Relaxed surfaces of Bi6WO12 (R-3)

Miller indices refer to the conventional cell with roughly a = 10.4 Å, c = 9.5 Å. A slab's termination, or an adsorbate's site, needn't be the most stable one. Unless it was free, the lattice is the bulk crystal's, which may come from another functional.

A (14-50) slab (36 Bi, 72 O and 6 W atoms), relaxed in r2SCAN+rVV10:
114
Lattice="9.3149 0 0 -3.105 15.8211 0 0 0 28.4958" pbc="T T F"
Bi 3.346 1.041 7.551
Bi 3.152 14.702 7.593
O 5.779 0.89 7.818
O 0.624 14.854 7.813
O 5.166 15.094 8.239
O 1.316 0.729 8.299
O 3.701 1.929 9.387
Bi 3.017 4.479 9.407
Bi 0.167 6.671 9.437
O 2.696 13.909 9.44
Bi 6.331 2.297 9.452
Bi 0.171 13.559 9.502
W -2.978 15.805 9.481
O -1.873 14.239 9.647
O 8.35 1.555 9.666
O 0.59 4.664 9.661
O 2.594 6.547 9.735
O 5.087 4.81 10.045
O 7.475 6.306 10.182
O 5.255 14.888 10.946
O 1.087 0.782 11.047
O 5.85 1.035 11.057
O 0.61 14.869 11.063
Bi 0.065 3.317 11.349
O 2.67 3.684 11.313
O 7.24 3.869 11.291
W 6.201 5.611 11.33
O 0.545 7.574 11.279
Bi 3.078 7.926 11.307
Bi -0.273 10.148 11.334
Bi 6.149 12.483 11.255
O 5.148 7.151 11.412
Bi 3.138 14.678 11.431
Bi 3.2 1.172 11.461
O -0.486 12.269 11.581
O 6.734 10.392 11.664
O 1.834 10.505 12.014
O 4.111 12.198 12.028
O 5.183 4.73 12.773
O 7.263 6.266 12.871
O 0.567 4.729 12.976
O 2.721 6.688 12.962
O 4.122 9.681 13.139
O 6.655 13.225 13.143
Bi 6.317 2.303 13.238
Bi 6.225 9.013 13.228
O -0.579 9.356 13.229
W 3.001 11.271 13.25
Bi 0.015 0.024 13.265
Bi 3.064 4.516 13.322
Bi 0.023 6.773 13.341
Bi -0.126 13.581 13.267
O 1.952 12.869 13.399
O 6.766 0.176 13.589
O 8.88 2.142 13.555
O 2.134 0.483 13.734
O 4.18 2.059 13.786
O 2.03 10.372 14.709
O 4.076 11.948 14.762
O 6.645 10.289 14.941
O -0.556 12.255 14.907
O 1.153 15.383 15.097
W 3.209 1.16 15.246
Bi 6.187 5.658 15.155
Bi 3.146 7.915 15.174
Bi 6.195 12.407 15.231
Bi 3.231 14.671 15.228
O 6.789 3.075 15.267
Bi -0.015 3.418 15.268
Bi -0.107 10.128 15.258
O 2.088 2.75 15.357
O 5.765 15.027 15.353
O 3.489 5.742 15.534
O 5.643 7.702 15.52
O -1.053 6.164 15.625
O 1.026 7.701 15.723
O 2.099 0.233 16.468
O 4.376 1.926 16.482
O 8.791 2.038 16.832
O 6.696 0.161 16.915
Bi 3.009 11.259 17.035
O 1.062 5.28 17.084
Bi 6.145 9.114 17.147
Bi -0.033 13.574 17.065
Bi 6.482 2.283 17.161
Bi 3.132 4.505 17.189
O 5.665 4.857 17.217
W 0.009 6.82 17.166
O -1.03 8.562 17.205
O 3.54 8.747 17.183
Bi -3.044 15.769 17.241
O 0.36 11.396 17.439
O 5.123 11.649 17.449
O 2.495 13.383 17.433
O -2.15 13.364 17.55
O 8.05 6.125 18.314
O 1.123 7.621 18.451
O 3.616 5.884 18.761
O 5.62 7.767 18.834
O 7.175 10.876 18.83
O 4.978 14.013 18.849
Bi -0.121 10.134 19.044
W 6.083 12.447 19.015
Bi 2.934 14.693 18.994
Bi 6.043 5.76 19.059
Bi 3.193 7.951 19.089
O 2.509 10.502 19.108
O 0.409 14.343 19.056
O 4.894 11.701 20.196
O -2.061 13.158 20.257
O 0.431 11.541 20.678
O 2.481 13.398 20.683
Bi 2.864 11.39 20.945
Bi -0.047 13.55 20.903

A (0001) slab (36 Bi, 72 O and 6 W atoms), relaxed in r2SCAN+rVV10:
114
Lattice="10.3573 0 0 5.1787 8.9697 0 0 0 32.4357" pbc="T T F"
O 1.527 0.491 7.405
O 9.169 1.077 7.405
O 4.84 7.402 7.405
O 11.628 4.518 8.052
O 8.456 5.61 8.052
O 10.988 7.811 8.052
W 0 0 8.213
Bi 9.547 3.871 8.304
Bi 12.589 6.332 8.304
Bi 8.937 7.736 8.304
Bi 7.024 1.045 8.639
Bi 2.572 2.364 8.639
Bi 5.94 5.561 8.639
O 4.098 0.893 9.123
O 7.535 3.103 9.123
O 3.903 4.974 9.123
O 11.08 1.547 9.547
O 6.157 7.57 9.547
O 13.835 8.822 9.547
O 9.788 4.444 10.433
O 11.972 6.255 10.433
O 9.312 7.241 10.433
O 6.424 1.363 10.8
O 3.147 2.725 10.8
O 5.965 4.882 10.8
Bi 4.332 0.741 11.322
Bi 7.55 3.381 11.322
Bi 3.654 4.848 11.322
W 10.357 5.98 11.536
Bi 11.112 2.168 11.695
Bi 6.679 7.232 11.695
Bi 13.281 8.539 11.695
O 1.895 0.375 11.979
O 9.085 1.454 11.979
O 4.556 7.141 11.979
O 11.47 4.869 12.603
O 8.839 5.571 12.603
O 10.763 7.499 12.603
O 4.794 1.453 13.592
O 6.702 3.425 13.592
O 4.04 4.092 13.592
O 10.979 1.785 14.149
O 6.414 7.539 14.149
O 13.679 8.615 14.149
Bi 2.25 0.439 14.643
Bi 8.852 1.729 14.643
W 5.179 2.99 14.569
Bi 4.434 6.802 14.643
Bi 11.874 4.258 14.744
Bi 8.107 5.527 14.744
Bi 11.09 8.155 14.744
O 9.734 4.167 15.179
O 12.239 6.346 15.179
O 9.1 7.426 15.179
O 6.29 1.81 15.757
O 3.601 2.617 15.757
O 5.645 4.542 15.757
O 1.577 0.372 16.679
O 9.246 1.18 16.679
O 4.713 7.417 16.679
O 11.615 4.533 17.257
O 8.476 5.614 17.257
O 10.981 7.792 17.257
Bi 9.624 3.805 17.692
Bi 12.607 6.432 17.692
Bi 8.84 7.702 17.692
Bi 6.684 1.261 17.793
Bi 2.929 2.551 17.793
Bi 5.923 5.158 17.793
W 0 0 17.867
O 4.557 1.204 18.286
O 7.036 3.344 18.286
O 3.943 4.421 18.286
O 10.742 1.537 18.844
O 6.317 7.868 18.844
O 14.013 8.535 18.844
O 9.952 4.461 19.832
O 11.876 6.388 19.832
O 9.244 7.091 19.832
O 6.451 1.536 20.456
O 3.284 2.615 20.456
O 5.802 4.818 20.456
Bi 4.424 0.822 20.741
Bi 7.433 3.42 20.741
Bi 3.679 4.727 20.741
W 10.357 5.98 20.9
Bi 11.204 2.249 21.113
Bi 6.703 7.112 21.113
Bi 13.165 8.578 21.113
O 2.032 0.265 21.636
O 9.112 1.627 21.636
O 4.392 7.078 21.636
O 11.403 4.719 22.003
O 8.743 5.705 22.003
O 10.927 7.515 22.003
O 4.456 1.443 22.889
O 6.88 3.138 22.889
O 4.2 4.39 22.889
O 11.438 2.097 23.313
O 6.455 6.985 23.313
O 13.18 8.857 23.313
Bi 2.607 0.626 23.797
Bi 8.512 1.945 23.797
Bi 4.417 6.399 23.797
Bi 11.778 4.223 24.131
Bi 8.126 5.628 24.131
Bi 11.168 8.088 24.131
W 5.179 2.99 24.223
O 9.727 4.148 24.384
O 12.259 6.35 24.384
O 9.086 7.442 24.384
O 6.367 1.912 25.031
O 3.651 2.499 25.031
O 5.518 4.558 25.031

A (10-10) slab (24 Bi, 48 O and 4 W atoms), relaxed in r2SCAN+rVV10:
76
Lattice="9.3149 0 0 0 10.3573 0 0 0 28.0272" pbc="T T F"
Bi 6.234 4.415 7.573
O 3.705 4.531 7.826
Bi 3.285 6.544 7.937
O 5.766 6.352 8.161
O 8.25 4.657 8.275
O 1.275 6.11 8.612
Bi 3.248 2.942 9.242
O 5.774 3.292 9.239
O 1.213 3.586 9.511
W 0.085 5.146 9.642
O 3.683 7.064 9.903
Bi 6.262 7.412 10.012
O 8.298 6.651 10.081
Bi 2.846 9.581 10.406
Bi 9.261 1.522 10.772
O 0.559 9.762 10.754
O 8.343 3.979 10.902
O 2.643 1.263 11.044
O 3.689 3.926 11.032
O 4.954 9.828 11.125
Bi 6.229 3.658 11.337
O 1.063 5.655 11.319
O 5.834 5.885 11.384
O 7.226 1.138 11.483
Bi 3.171 5.941 11.808
Bi 0.035 8.109 12.061
O 2.573 8.423 12.128
O 7.218 8.808 12.067
W 6.1 10.34 12.495
O 0.467 1.881 12.762
O 5.079 1.557 12.917
Bi 2.986 2.239 12.944
Bi 0.02 4.47 13.365
O 6.718 4.563 13.714
Bi 6.33 6.681 13.75
O 5.092 9.241 13.756
O 2.127 4.848 13.909
O 8.821 6.445 14.048
O 0.494 9.091 13.979
O 7.188 0.331 14.118
O 2.597 0.616 14.313
O 4.223 6.295 14.271
Bi 2.985 8.855 14.277
Bi 9.295 0.709 14.662
Bi 6.329 2.94 15.084
O 4.236 3.622 15.11
O 8.848 3.297 15.265
W 3.215 5.196 15.532
O 6.742 7.113 15.899
O 2.097 6.728 15.96
Bi 9.28 7.427 15.967
Bi 6.143 9.595 16.219
O 2.088 4.04 16.544
O 3.481 9.651 16.643
Bi 3.086 1.52 16.69
O 8.252 9.881 16.709
O 4.361 5.708 16.902
O 5.626 1.252 16.995
O 6.672 3.916 16.983
O 0.972 1.2 17.125
Bi 0.054 3.656 17.256
O 8.756 5.774 17.273
Bi 6.468 5.955 17.622
O 1.016 8.884 17.946
Bi 3.053 8.124 18.015
O 5.632 8.472 18.124
W 9.23 0.032 18.386
O 8.102 1.593 18.516
O 3.541 1.887 18.788
Bi 6.067 2.237 18.786
O 8.04 9.426 19.415
O 1.065 0.522 19.752
O 3.549 9.184 19.866
Bi 6.03 8.991 20.09
O 5.61 0.647 20.201
Bi 3.081 0.764 20.454

A (11-20) slab (12 Bi, 24 O and 2 W atoms), relaxed in r2SCAN+rVV10 with the first 18 atoms held:
38
Lattice="6.7379 0 0 -2.4454 8.2669 0 0 0 24.4135" pbc="T T F"
O 1.857 0.259 10.062
O 4.234 4.237 10.248
Bi 3.383 1.831 10.373
O 6.218 1.493 10.719
O 1.347 5.736 10.866
Bi -0.072 3.624 11.109
O 4.129 7.129 11.164
O 1.977 3.034 11.496
Bi 3.203 5.246 11.865
Bi -0.133 7.155 12.549
O 3.538 1.1 12.918
O -1.059 5.272 13.25
Bi 5.587 0.509 13.304
O 1.723 6.664 13.548
O -0.703 2.641 13.694
Bi 2.132 2.303 14.04
O -1.164 8.164 14.166
O 3.658 3.875 14.352
Bi 1.103 3.015 7.483
O 2.261 5.237 7.828
O 0.233 1.171 8.131
Bi 4.268 4.666 8.171
O 2.909 2.597 8.391
O -1.987 6.725 8.591
Bi 0.95 6.527 8.911
O 0.023 4.007 8.966
O 2.41 8.045 9.241
W -0.002 0.01 9.578
W -1.22 4.124 14.835
O 0.66 4.355 15.172
O 5.492 0.127 15.448
Bi 2.12 5.873 15.502
O 5.057 5.675 15.823
O 2.606 1.536 16.023
Bi -1.199 7.734 16.243
O 5.283 2.963 16.282
O 0.809 7.163 16.586
Bi 4.413 1.118 16.93

A (11-23) slab (24 Bi, 48 O and 4 W atoms), relaxed in r2SCAN+rVV10:
76
Lattice="6.7379 0 0 -1.2227 16.0764 0 0 0 25.1751" pbc="T T F"
Bi 4.345 12.715 7.541
O 4.022 10.673 7.596
O 2.337 13.145 7.919
O 3.062 1.796 8.04
O 5.314 6.881 7.962
O 4.354 15.176 7.958
Bi 2.18 15.602 7.992
O 5.4 3.934 8.122
Bi 1.111 2.818 8.289
O 0.904 5.098 8.659
W 5.813 5.536 8.928
Bi 3.312 9.252 8.89
O 1.439 10.162 9.197
Bi 0.981 12.262 9.348
O 6.607 1.552 9.502
O 0.674 14.824 9.478
O 4.789 12.828 9.603
Bi 4.304 2.518 9.697
Bi 5.253 15.433 9.869
O 4.12 0.23 9.982
O 4.472 5.176 10.196
O 2.071 3.105 10.256
O -0.117 6.426 10.547
O 4.11 10.253 10.601
Bi 2.085 5.688 10.738
O 2.065 7.952 10.81
Bi 0.049 8.801 10.781
O 2.361 12.435 10.957
W 4.318 12.053 11.388
O -0.567 11.701 11.607
Bi 1.876 15.163 11.583
O 1.418 0.329 11.909
Bi 0.838 2.417 12.011
O 4.408 13.803 12.067
O 4.802 2.901 12.187
O 5.399 7.903 12.418
O 1.004 4.759 12.505
Bi 5.38 5.642 12.481
Bi 3.205 8.618 12.695
O 0.843 9.501 12.67
O 3.186 6.357 12.757
O 3.783 11.359 12.988
O 4.177 0.457 13.108
Bi 1.009 11.843 13.164
O 0.429 13.931 13.267
O 2.414 2.559 13.568
Bi 5.486 15.173 13.592
W 4.267 2.208 13.788
O 6.224 1.825 14.218
Bi 1.798 5.459 14.394
O -0.218 6.308 14.365
Bi -0.237 8.572 14.437
O 4.475 4.008 14.574
O 1.964 7.834 14.628
O -0.224 11.155 14.919
O 4.113 9.084 14.979
O 4.465 14.03 15.193
Bi 2.11 14.903 15.306
Bi 4.281 11.742 15.478
O 3.797 1.432 15.573
O 1.978 12.708 15.674
O -0.049 15.512 15.697
Bi 0.866 1.998 15.827
O 0.409 4.098 15.979
W 2.772 8.724 16.247
Bi 5.273 5.008 16.285
O 0.944 9.162 16.516
Bi 0.736 11.442 16.886
O 3.185 10.326 17.054
O 5.523 12.464 17.135
O 3.271 7.38 17.213
Bi 5.182 14.735 17.183
O 3.008 15.161 17.217
O 6.248 1.116 17.256
Bi 4.24 1.545 17.634
O 4.563 3.587 17.579

A (11-23) slab (36 Bi, 72 O and 6 W atoms), relaxed in r2SCAN+rVV10:
114
Lattice="6.7379 0 0 -1.2227 16.0764 0 0 0 30.5011" pbc="T T F"
Bi 4.311 12.729 7.478
O 4.015 10.697 7.569
O 4.683 5.479 7.718
O 2.978 1.785 7.947
O 2.306 13.123 7.879
O 4.267 15.15 7.944
Bi 2.115 15.621 7.914
Bi 1.171 2.818 8.309
Bi 3.277 9.214 8.799
O 0.482 5.145 8.88
O 5.636 7.809 8.979
W 5.624 6.003 9.071
O 1.389 10.157 9.165
Bi 0.974 12.231 9.321
O 0.562 14.84 9.266
O -0.1 1.508 9.35
O 4.821 12.78 9.556
Bi 4.257 2.48 9.804
Bi 5.281 15.43 9.802
O 3.995 0.342 9.969
O 2.133 3.051 10.233
O 4.605 5.313 10.435
O 4.148 10.22 10.537
O 2.17 8.041 10.685
Bi 2.042 5.803 10.845
Bi 0.096 8.857 10.889
O 2.429 12.359 10.89
O 0.028 6.631 11.024
W 4.326 12.006 11.271
O -0.556 11.638 11.583
Bi 1.87 15.143 11.585
O 1.339 0.198 11.816
Bi 0.789 2.31 12.011
O 4.63 2.519 11.993
O 4.465 13.764 11.986
O 0.882 4.612 12.432
Bi 5.577 5.73 12.603
O 5.323 7.932 12.71
Bi 3.218 8.761 12.689
O 2.884 6.5 12.85
O 3.804 11.352 12.979
O 0.986 9.206 13.074
O 4.084 0.127 13.186
Bi 0.947 11.805 13.234
O 0.504 13.941 13.366
O 2.363 2.412 13.479
Bi 5.338 15.05 13.548
W 4.263 2.056 13.808
O 6.126 1.692 14.062
Bi 1.998 5.161 14.311
O 0.198 6.388 14.421
O 4.459 3.786 14.467
Bi -0.36 8.559 14.646
O -0.457 11.072 14.701
O 3.601 8.983 14.992
O 4.317 13.816 15.019
Bi 4.205 11.626 15.219
Bi 1.935 14.769 15.282
O 3.761 1.335 15.51
O 1.823 12.578 15.482
O -0.141 15.322 15.8
Bi 0.984 1.76 15.855
O 2.903 6.532 16.034
O 0.426 3.93 16.08
Bi 5.364 5.158 16.19
O 1.236 8.626 16.439
W 3.099 8.262 16.693
O 5 7.907 17.022
Bi 0.801 11.345 16.953
O 5.635 12.454 17.135
O 3.278 10.191 17.315
Bi 5.192 14.589 17.267
O 6.376 1.113 17.427
O 2.336 15.043 17.522
O 4.478 3.818 17.651
Bi 4.144 1.557 17.812
O 2.04 2.387 17.791
Bi 1.785 4.588 17.898
O -0.258 5.706 18.07
O 2.733 7.799 18.509
Bi -0.165 8.009 18.49
O 1.674 12.63 18.516
O -0.714 10.12 18.685
Bi 4.27 11.252 18.916
O -0.042 14.756 18.918
W 1.814 14.389 19.23
O 0.596 3.688 19.477
Bi 0.528 1.462 19.613
O 3.711 14.036 19.611
Bi 5.32 4.515 19.656
O 5.193 2.277 19.816
O 3.214 0.098 19.964
O 2.757 5.006 20.066
O 5.23 7.267 20.269
O 3.368 9.976 20.533
Bi 3.106 7.839 20.697
Bi 0.858 10.965 20.699
O 1.318 13.614 20.945
O 0.725 8.81 21.151
O 5.578 11.554 21.235
Bi 5.165 14.164 21.18
O 5.973 0.162 21.336
W 1.739 4.316 21.43
O 1.726 2.51 21.522
O 0.143 5.173 21.621
Bi 4.086 1.104 21.702
Bi -0.547 7.5 22.192
O 4.384 8.533 22.555
Bi 4.025 10.773 22.587
O 1.872 11.244 22.557
O 3.834 13.272 22.623
O 2.679 4.839 22.783
O 2.125 15.698 22.932
Bi 1.828 13.665 23.023

A (5-2-31) slab (36 Bi, 72 O and 6 W atoms), relaxed in r2SCAN+rVV10:
114
Lattice="6.7379 0 0 0.6245 21.3062 0 0 0 29.9054" pbc="T T F"
O 5.424 18.899 7.433
Bi 0.626 18.335 7.657
Bi 1.323 3.515 8.628
O 1.242 20.065 8.649
Bi 4.185 19.907 8.8
O 0.463 1.5 8.952
O 3.08 2.729 9.359
O 7.133 17.254 9.364
O 2.377 5.396 9.541
O 5.663 21.212 9.539
Bi 4.441 4.821 9.705
W 0.158 0.05 10.001
O 6.851 4.048 10.242
O 4.509 18.656 10.435
O 2.638 21.302 10.576
Bi 5.558 11.474 10.654
Bi 0.966 6.493 10.816
O 4.975 6.613 10.776
O 4.781 9.397 10.903
Bi 3.52 1.557 11.15
Bi 6.34 17.862 11.207
O 7.306 19.725 11.3
O 0.591 10.743 11.415
O 6.353 1.052 11.502
O 4.407 3.862 11.56
O 2.627 7.682 11.618
O 6.574 13.387 11.612
Bi 1.907 12.842 11.747
W 4.412 7.997 12.003
O 4.308 11.981 12.23
Bi 6.761 3.175 12.277
Bi 2.976 19.422 12.448
O 2.093 2.486 12.461
O 1.135 5.317 12.529
O 6.356 7.959 12.616
Bi 5.164 14.524 12.838
O 2.433 14.621 12.849
O 2.052 17.369 12.794
Bi 1.033 9.566 13.204
O 3.514 0.179 13.345
O 4.383 6.504 13.444
O 4.88 18.735 13.366
Bi 3.376 4.496 13.507
O 3.922 9.089 13.454
O 1.926 11.882 13.611
Bi 6.223 20.801 13.615
O 6.801 15.689 13.706
W 1.879 16.038 14.035
Bi 4.245 11.202 14.289
O 1.888 20.068 14.251
O 5.501 4.194 14.393
Bi 6.481 6.24 14.366
O 5.947 1.583 14.461
O 6.342 10.511 14.484
O 5.263 13.339 14.532
O 3.807 16.103 14.566
Bi 2.104 1.117 14.682
Bi 5.259 17.671 15.223
O 3.556 2.686 15.339
O 2.099 5.45 15.373
O 1.021 8.278 15.421
O 1.416 17.206 15.444
Bi 0.881 12.549 15.54
O 1.862 14.594 15.512
Bi 3.117 7.587 15.617
O 6.099 20.027 15.655
W 5.483 2.751 15.87
O 0.561 3.1 16.199
O 5.436 6.906 16.295
Bi 1.764 19.294 16.291
Bi 3.986 14.293 16.399
O 2.483 0.054 16.539
O 3.44 9.699 16.451
O 2.979 12.285 16.461
O 3.848 18.61 16.56
Bi 6.329 9.222 16.701
O 5.311 1.42 17.111
O 4.929 4.167 17.057
Bi 2.198 4.264 17.068
O 1.007 10.829 17.29
O 6.227 13.471 17.376
O 5.269 16.303 17.445
Bi 5.011 20.673 17.457
Bi 0.601 15.614 17.629
O 3.055 6.807 17.676
W 2.951 10.792 17.903
Bi 5.455 5.946 18.158
O 0.789 5.402 18.293
O 4.736 11.107 18.287
O 2.955 14.927 18.345
O 1.009 17.737 18.403
O 6.771 8.046 18.491
O 0.681 20.369 18.605
Bi 1.022 0.927 18.699
Bi 3.842 17.232 18.755
O 2.582 9.392 19.002
O 2.387 12.176 19.129
Bi 6.396 12.295 19.09
Bi 1.804 7.315 19.252
O 5.349 18.793 19.329
O 2.853 0.133 19.47
O 0.511 14.741 19.663
W 7.204 18.739 19.905
Bi 2.922 13.968 20.2
O 4.985 13.392 20.364
O 2.324 18.883 20.367
O 0.229 1.535 20.542
O 4.283 16.06 20.547
O 6.9 17.289 20.953
Bi 3.802 20.188 21.105
Bi 6.039 15.274 21.278
O 6.744 20.03 21.257
Bi 6.736 0.454 22.248
O 2.563 21.196 22.473

A (02-21) slab (18 Bi, 36 O and 3 W atoms), relaxed in r2SCAN+rVV10:
57
Lattice="8.621 0 0 -2.3993 8.2804 0 0 0 29.2011" pbc="T T F"
O 6.163 1.182 7.563
Bi 7.808 2.319 7.853
Bi 2.744 8.21 8.917
O 0.115 1.043 9.189
O 7.079 3.463 9.391
O -1.495 6.844 9.986
O 4.411 7.608 10.032
Bi 0.16 5.316 10.128
O 4.688 1.408 10.276
W 6.183 8.204 10.69
O 1.349 7.01 10.763
Bi 6.016 2.844 11.19
O 1.834 4.341 11.402
O 1.402 0.73 11.561
O 7.474 1.411 11.713
Bi 3.512 5.725 11.675
O -0.887 4.718 11.835
Bi 3.45 0.229 12.271
O 5.732 7.149 12.275
Bi 0.791 3.054 12.829
O 4.536 4.506 13.188
O 2.728 6.866 13.243
O 5.348 1.968 13.577
Bi -1.633 5.833 13.607
O 2.721 2.523 13.788
O -0.064 7.331 13.756
Bi 6.888 0.379 13.998
O 0.403 4.58 14.376
W 4.31 3.239 14.601
O -0.403 1.897 14.825
Bi 1.733 6.099 15.203
O 5.9 3.955 15.414
O 6.286 7.427 15.445
Bi 1.633 0.645 15.595
O 3.273 4.51 15.624
O 4.085 1.971 16.013
O 3.493 7.892 15.958
Bi -0.791 3.423 16.372
Bi 5.171 6.248 16.93
O 0.49 7.609 16.926
O 0.887 1.76 17.366
Bi 5.109 0.753 17.526
O 1.147 5.067 17.488
O -1.402 5.748 17.64
O 6.787 2.137 17.799
Bi 2.605 3.634 18.011
O 4.872 7.748 18.438
W 0.039 6.554 18.511
O 3.933 5.07 18.925
Bi -0.16 1.162 19.073
O 1.81 7.15 19.169
O -0.904 7.914 19.215
O 1.542 3.014 19.81
O -0.115 5.434 20.012
Bi 3.478 6.548 20.284
Bi 0.813 4.159 21.348
O 2.458 5.296 21.638

A (13-41) slab (30 Bi, 60 O and 5 W atoms), relaxed in r2SCAN+rVV10:
95
Lattice="8.621 0 0 -0.4881 13.9213 0 0 0 29.9415" pbc="T T F"
Bi 4.391 5.095 7.612
O 3.707 3.21 7.846
O 2.928 6.013 8.751
O 5.701 5.119 9.192
Bi 7.039 7.38 9.287
Bi 2.819 2.314 9.536
O 0.32 6.281 9.463
O 8.181 9.165 9.592
Bi 6.433 10.875 9.886
O 5.487 9.047 10.111
O 1.789 4.016 10.2
W 1.89 5.981 10.316
O 2.232 7.787 10.689
O 4.375 2.679 10.825
Bi 1.164 9.708 10.916
O 4.896 11.801 11.115
Bi 5.376 4.545 11.26
O 6.705 6.767 11.256
O 3.593 5.667 11.463
O 7.709 11.107 11.515
Bi 0.276 13.505 11.605
O 2.171 12.297 11.698
O 2.018 1.318 11.797
O 0.965 5.748 12.024
Bi 4.57 8.192 11.955
Bi 0.213 3.2 12.178
O 3.404 9.997 12.41
O 7.937 1.232 12.493
W 3.778 11.952 12.585
O 0.41 8.826 12.665
O 4.095 13.78 12.9
Bi 7.968 6.925 13.07
Bi 3.606 1.797 13.189
O 6.234 8.695 13.334
O 7.357 4.255 13.44
O -0.031 12.887 13.562
Bi 7.271 10.556 13.698
O 1.497 3.235 13.826
O 4.7 4.401 13.837
O 5.343 11.579 13.78
Bi 2.744 5.514 13.965
Bi 7.024 0.296 14.202
O 3.901 7.353 14.252
O 2.81 11.742 14.296
Bi 2.072 9.169 14.579
O 5.973 2.182 14.655
O 1.05 7.215 14.925
O 2.772 0.927 15.016
W 6.222 4.071 14.971
O 6.47 5.96 15.286
Bi 1.263 12.895 15.362
O 0.524 10.321 15.646
O 8.542 0.789 15.69
Bi 5.419 7.846 15.74
Bi 1.079 2.628 15.976
O 7.743 3.741 16.105
O 2.325 4.907 16.115
O 6.612 10.484 16.162
Bi 4.684 11.507 16.243
O 3.365 9.176 16.379
O 5.087 3.887 16.501
O 5.721 13.368 16.608
Bi 0.217 6.345 16.753
Bi 4.475 1.217 16.871
O 7.86 8.283 17.041
O 2.925 13.238 17.277
O 4.506 6.91 17.448
W 8.177 10.111 17.357
O -0.07 12.066 17.532
Bi 3.609 4.942 17.763
O 2.857 2.394 17.917
Bi 7.385 13.871 17.987
O 1.804 6.824 18.144
O 1.163 9.766 18.243
Bi 3.059 8.558 18.336
O 4.246 10.957 18.426
O 0.229 2.475 18.478
O 5.738 1.375 18.685
Bi 7.068 3.597 18.682
O 7.059 10.263 18.827
Bi 2.17 12.355 19.025
O 8.068 5.463 19.116
O 1.59 0.355 19.252
W 1.933 2.161 19.626
O 2.033 4.126 19.742
O 6.469 13.016 19.831
Bi 5.522 11.188 20.056
O 3.775 12.899 20.35
Bi 1.003 5.828 20.405
O 3.502 1.861 20.479
Bi 5.404 0.762 20.655
O 6.743 3.023 20.75
O 0.895 2.129 21.191
O 0.116 4.932 22.096
Bi 8.052 3.047 22.33

A (5-3-22) slab (36 Bi, 72 O and 6 W atoms), relaxed in r2SCAN+rVV10:
114
Lattice="12.3561 0 0 -6.0149 12.4029 0 0 0 30.5524" pbc="T T F"
O -1.091 2.604 7.56
Bi 0.738 2.895 8.428
Bi 9.572 1.862 8.486
O 0.699 1.134 9.512
O 0.78 10.981 9.5
O 10.454 0.374 9.637
O 6.521 10.85 9.841
O 9.486 3.246 9.961
Bi 7.38 8.753 9.969
O 0.236 3.959 10.089
Bi -1.001 10.119 10.075
Bi 2.679 10.988 10.382
W 6.13 12.394 10.678
O -3.446 9.578 11.077
O 5.72 8.443 11.16
O 8.01 6.98 11.333
Bi -1.45 3.678 11.45
O -0.225 8.643 11.374
O 1.63 6.618 11.75
O 2.421 9.269 11.666
O -1.341 11.35 11.695
Bi 2.415 4.501 11.781
O 11.421 1.658 11.856
O 4.871 11.473 11.893
O -4.898 12.371 11.909
Bi 6.138 6.138 11.985
O 1.971 12.091 11.99
Bi -2.343 7.233 12.203
W 1.259 8.163 12.564
Bi -3.47 10.761 12.921
O 0.736 4.231 12.983
Bi 5.007 9.465 12.96
O 3.098 2.737 13.083
O 3.907 5.355 13.053
Bi 0.125 11.929 13.21
O 9.303 2.985 13.266
O 7.139 4.775 13.344
Bi 9.868 0.683 13.391
O -2.675 5.664 13.657
O -0.175 7.314 13.707
O 5.809 7.294 13.701
O -2.825 8.646 13.666
O 0.52 9.861 13.731
Bi 1.141 1.945 13.78
O 6.895 10.049 13.773
Bi 5.038 3.094 13.982
O 2.453 8.016 13.974
W 8.629 4.259 14.429
O -1.634 11.134 14.741
Bi -0.049 5.321 14.838
O 4.461 11.043 14.83
O 7.906 0.08 14.933
O 2.307 0.343 14.867
O 11.403 1.22 14.914
Bi 3.823 6.425 14.939
Bi -1.068 9.024 15.153
O 4.899 1.326 15.264
O 7.457 2.998 15.288
Bi 7.409 7.703 15.399
O 0.953 3.104 15.638
O 4.45 4.245 15.619
Bi 2.518 10.303 15.614
O 10.049 3.982 15.685
O 1.881 5.684 15.723
Bi 6.39 11.406 15.715
O 7.975 5.594 15.812
W 3.727 0.066 16.123
Bi 7.318 1.23 16.571
O 3.888 8.712 16.578
Bi -1.141 2.379 16.772
O -0.554 6.679 16.779
O 5.821 6.867 16.822
O 6.516 9.413 16.845
O -3.19 8.081 16.886
O 0.533 9.434 16.852
O -3.34 11.064 16.895
Bi 2.488 3.642 17.161
O -0.798 11.953 17.208
O 3.053 1.34 17.287
Bi 6.216 4.799 17.342
O 9.258 1.587 17.469
O 2.434 11.372 17.5
O 11.62 0.094 17.569
Bi -2.545 5.967 17.632
Bi 1.334 7.263 17.593
W 5.082 8.565 17.988
Bi -3.672 9.494 18.349
O -1.117 4.356 18.643
O 4.371 4.637 18.562
Bi 0.203 10.59 18.568
O 0.936 2.666 18.696
O 1.47 5.255 18.659
O 4.711 10.11 18.803
Bi 3.926 12.226 18.772
O 7.682 5.377 18.857
O 3.921 7.459 18.886
Bi 1.45 0.647 19.103
O 6.567 8.084 19.178
O -1.669 9.748 19.219
O 0.621 8.284 19.392
O -2.569 7.149 19.475
W 0.211 4.333 19.875
Bi 3.662 5.739 20.171
O 12.12 0.366 20.463
Bi 7.342 6.608 20.478
O 2.87 1.079 20.592
Bi -1.039 7.975 20.583
O -0.18 5.877 20.711
O 1.902 3.951 20.916
O -0.699 3.191 21.04
O 5.561 5.746 21.052
Bi 11.618 1.429 22.124
Bi 2.784 2.463 22.066
O 1.091 1.72 22.993
